Relaxed crystal structures

ScTiPt2 (P4/mmm), relaxed in r2SCAN:
{"group": "P4/mmm", "cell": {"a": 4.783, "c": 2.904}, "sites": [["Sc", "1a", 0, 0, 0], ["Ti", "1c", 0.5, 0.5, 0], ["Pt", "2e", 0, 0.5, 0.5]]}

ScTiPt2 (P4/mmm), relaxed in r2SCAN:
{"group": "P4/mmm", "cell": {"a": 3.253, "c": 12.73}, "sites": [["Ti", "2h", 0.5, 0.5, 0.1156], ["Sc", "2h", 0.5, 0.5, 0.3681], ["Pt", "1a", 0, 0, 0], ["Pt", "2g", 0, 0, 0.2277], ["Pt", "1b", 0, 0, 0.5]]}

ScTiPt2 (I4/mmm), relaxed in r2SCAN:
{"group": "I4/mmm", "cell": {"a": 6.63, "c": 6.068}, "sites": [["Ti", "4e", 0, 0, 0.214], ["Sc", "4d", 0, 0.5, 0.25], ["Pt", "8h", 0.2755, 0.2755, 0]]}

ScTiPt2 (Cmcm), relaxed in r2SCAN:
{"group": "Cmcm", "cell": {"a": 3.41, "b": 19.019, "c": 4.253}, "sites": [["Sc", "4c", 0, 0.1934, 0.25], ["Ti", "4c", 0, 0.9403, 0.25], ["Pt", "4c", 0, 0.3386, 0.25], ["Pt", "4c", 0, 0.5513, 0.25]]}

ScTiPt2 (Cmcm), relaxed in r2SCAN:
{"group": "Cmcm", "cell": {"a": 3.261, "b": 39.436, "c": 4.281}, "sites": [["Ti", "4c", 0, 0.9645, 0.25], ["Pt", "4c", 0, 0.522, 0.25], ["Sc", "4c", 0, 0.5893, 0.25], ["Pt", "4c", 0, 0.897, 0.25], ["Ti", "4c", 0, 0.3447, 0.25], ["Pt", "4c", 0, 0.155, 0.25], ["Sc", "4c", 0, 0.7222, 0.25], ["Pt", "4c", 0, 0.793, 0.25]]}

ScTiPt2 (Pmm2), relaxed in r2SCAN:
{"group": "Pmm2", "cell": {"a": 3.311, "b": 4.253, "c": 14.674}, "sites": [["Ti", "1a", 0, 0, 0], ["Pt", "1d", 0.5, 0.5, -0.0024], ["Sc", "1b", 0, 0.5, 0.1789], ["Pt", "1c", 0.5, 0, 0.1374], ["Sc", "1c", 0.5, 0, 0.327], ["Pt", "1b", 0, 0.5, 0.3685], ["Ti", "1d", 0.5, 0.5, 0.5047], ["Pt", "1a", 0, 0, 0.5112], ["Ti", "1c", 0.5, 0, 0.6796], ["Pt", "1b", 0, 0.5, 0.6416], ["Sc", "1b", 0, 0.5, 0.8243], ["Pt", "1c", 0.5, 0, 0.8582]]}

ScTiPt2 (Pmmn), relaxed in r2SCAN:
{"group": "Pmmn", "origin": 2, "cell": {"a": 3.31, "b": 4.251, "c": 29.397}, "sites": [["Ti", "2a", 0.25, 0.25, 0.0353], ["Pt", "2a", 0.25, 0.25, 0.9488], ["Ti", "2b", 0.25, 0.75, 0.121], ["Pt", "2b", 0.25, 0.75, 0.8835], ["Pt", "2a", 0.25, 0.25, 0.8115], ["Sc", "2a", 0.25, 0.25, 0.2096], ["Sc", "2a", 0.25, 0.25, 0.7164], ["Pt", "2a", 0.25, 0.25, 0.3038], ["Ti", "2b", 0.25, 0.75, 0.6268], ["Pt", "2b", 0.25, 0.75, 0.3729], ["Pt", "2a", 0.25, 0.25, 0.4422], ["Sc", "2a", 0.25, 0.25, 0.5372]]}

ScTiPt2 (Cm), relaxed in r2SCAN:
{"group": "Cm", "cell": {"a": 15.272, "b": 3.307, "c": 8.518, "beta": 106.21}, "sites": [["Ti", "2a", 0, 0, 0], ["Ti", "2a", -0.0011, 0, 0.4983], ["Pt", "2a", 0.4977, 0, 0.2498], ["Pt", "2a", 0.504, 0, 0.7499], ["Ti", "2a", 0.1781, 0, 0.339], ["Sc", "2a", 0.1753, 0, 0.8367], ["Pt", "2a", 0.637, 0, 0.0806], ["Pt", "2a", 0.6366, 0, 0.5551], ["Sc", "2a", 0.823, 0, 0.1604], ["Sc", "2a", 0.8224, 0, 0.6606], ["Pt", "2a", 0.3629, 0, 0.9295], ["Pt", "2a", 0.358, 0, 0.4293]]}

ScTiPt2 (P-1), relaxed in r2SCAN:
{"group": "P-1", "cell": {"a": 5.429, "b": 5.43, "c": 9.662, "alpha": 96.64, "beta": 96.28, "gamma": 101.86}, "sites": [["Sc", "2i", 0.0192, 0.2855, 0.1182], ["Sc", "2i", 0.4652, 0.2235, 0.8911], ["Ti", "2i", 0.1731, 0.3865, 0.6244], ["Ti", "2i", 0.371, 0.0746, 0.3939], ["Pt", "2i", 0.0577, 0.8071, 0.1763], ["Pt", "2i", 0.1184, 0.8685, 0.6066], ["Pt", "2i", 0.3145, 0.5632, 0.3947], ["Pt", "2i", 0.4713, 0.7152, 0.823]]}

ScTiPt2 (P-1), relaxed in r2SCAN:
{"group": "P-1", "cell": {"a": 5.43, "b": 5.409, "c": 48.12, "alpha": 89.85, "beta": 86.27, "gamma": 104.24}, "sites": [["Ti", "2i", 0.7025, 0.3624, 0.023], ["Ti", "2i", 0.0932, 0.8674, 0.0235], ["Pt", "2i", 0.1976, 0.3832, 0.0265], ["Pt", "2i", 0.6019, 0.8448, 0.0187], ["Ti", "2i", 0.4997, 0.5772, 0.0677], ["Ti", "2i", 0.8937, 0.0867, 0.0683], ["Pt", "2i", 0.9936, 0.6002, 0.0722], ["Pt", "2i", 0.3933, 0.06, 0.0643], ["Ti", "2i", 0.2645, 0.8085, 0.114], ["Ti", "2i", 0.7046, 0.3279, 0.1143], ["Pt", "2i", 0.7572, 0.8316, 0.1159], ["Pt", "2i", 0.1974, 0.2882, 0.1113], ["Sc", "2i", 0.9579, 0.0542, 0.1679], ["Sc", "2i", 0.4559, 0.5545, 0.1693], ["Pt", "2i", 0.9668, 0.552, 0.1557], ["Pt", "2i", 0.4621, 0.0585, 0.1568], ["Sc", "2i", 0.9287, 0.5489, 0.2135], ["Sc", "2i", 0.4253, 0.0512, 0.2148], ["Pt", "2i", 0.9171, 0.046, 0.2264], ["Pt", "2i", 0.4216, 0.5503, 0.2264], ["Ti", "2i", 0.1326, 0.3005, 0.2684], ["Ti", "2i", 0.6544, 0.7808, 0.2686], ["Pt", "2i", 0.627, 0.2758, 0.2684], ["Pt", "2i", 0.1599, 0.8055, 0.2684], ["Pt", "2i", 0.8681, 0.034, 0.3105], ["Pt", "2i", 0.3665, 0.5325, 0.3106], ["Sc", "2i", 0.8591, 0.5313, 0.3233], ["Sc", "2i", 0.3602, 0.0308, 0.3225], ["Sc", "2i", 0.8312, 0.0231, 0.3688], ["Sc", "2i", 0.3314, 0.523, 0.368], ["Pt", "2i", 0.8236, 0.521, 0.3807], ["Pt", "2i", 0.3237, 0.0208, 0.3808], ["Ti", "2i", 0.5374, 0.2729, 0.4228], ["Ti", "2i", 0.0579, 0.754, 0.4228], ["Pt", "2i", 0.0316, 0.2488, 0.4228], ["Pt", "2i", 0.5636, 0.7782, 0.4228], ["Pt", "2i", 0.7717, 0.5061, 0.4649], ["Pt", "2i", 0.2717, 0.0062, 0.4649], ["Sc", "2i", 0.7643, 0.004, 0.4768], ["Sc", "2i", 0.2638, 0.5039, 0.4776]]}

TiPt (P21/m), relaxed in r2SCAN:
{"group": "P2_1/m", "cell": {"a": 2.79, "b": 4.567, "c": 4.888, "beta": 94.6}, "sites": [["Ti", "2e", 0.4348, 0.25, 0.1949], ["Pt", "2e", 0.0217, 0.25, 0.6839]]}

ScTiPt2 (C2), relaxed in r2SCAN:
{"group": "C2", "cell": {"a": 5.384, "b": 14.662, "c": 5.38, "beta": 103.62}, "sites": [["Sc", "2a", 0, 0, 0], ["Sc", "2a", 0, 0.3583, 0], ["Sc", "2b", 0, 0.5047, 0.5], ["Ti", "2b", 0, 0.8537, 0.5], ["Ti", "4c", 0.2297, 0.1792, 0.7658], ["Pt", "2a", 0, 0.5445, 0], ["Pt", "2a", 0, 0.8156, 0], ["Pt", "2b", 0, 0.0373, 0.5], ["Pt", "2b", 0, 0.3174, 0.5], ["Pt", "4c", 0.2257, 0.6827, 0.722]]}

ScTiPt2 (P21/m), relaxed in r2SCAN:
{"group": "P2_1/m", "cell": {"a": 5.237, "b": 4.346, "c": 6.101, "beta": 93.17}, "sites": [["Sc", "2e", 0.1499, 0.25, 0.1792], ["Ti", "2e", 0.3658, 0.25, 0.6715], ["Pt", "2e", 0.6546, 0.25, 0.0559], ["Pt", "2e", 0.8256, 0.25, 0.5293]]}

ScTiPt2 (Cm), relaxed in r2SCAN:
{"group": "Cm", "cell": {"a": 15.019, "b": 4.249, "c": 6.639, "beta": 102.72}, "sites": [["Ti", "2a", 0, 0, 0], ["Ti", "2a", 0.0078, 0, 0.5033], ["Pt", "2a", 0.5039, 0, 0.2505], ["Pt", "2a", 0.508, 0, 0.7553], ["Ti", "2a", 0.6828, 0, 0.0911], ["Sc", "2a", 0.6798, 0, 0.5889], ["Pt", "2a", 0.1405, 0, 0.3009], ["Pt", "2a", 0.1419, 0, 0.8401], ["Sc", "2a", 0.3269, 0, 0.9145], ["Sc", "2a", 0.3271, 0, 0.4115], ["Pt", "2a", 0.8628, 0, 0.185], ["Pt", "2a", 0.8675, 0, 0.6785]]}

ScTiPt2 (P-1), relaxed in r2SCAN:
{"group": "P-1", "cell": {"a": 6.668, "b": 7.816, "c": 8.448, "alpha": 105.74, "beta": 89.95, "gamma": 102.38}, "sites": [["Sc", "2i", 0.1591, 0.1431, 0.1611], ["Sc", "2i", 0.3361, 0.8481, 0.8374], ["Sc", "2i", 0.3388, 0.8589, 0.3398], ["Ti", "2i", 0.1608, 0.1469, 0.6615], ["Ti", "2i", 0.2498, 0.5072, 0.4843], ["Ti", "2i", 0.2538, 0.5082, 0.0197], ["Pt", "2i", 0.026, 0.5035, 0.7473], ["Pt", "2i", 0.055, 0.7707, 0.0743], ["Pt", "2i", 0.0597, 0.7833, 0.5634], ["Pt", "2i", 0.4175, 0.2242, 0.924], ["Pt", "2i", 0.4203, 0.2283, 0.4383], ["Pt", "2i", 0.4751, 0.5042, 0.7518]]}
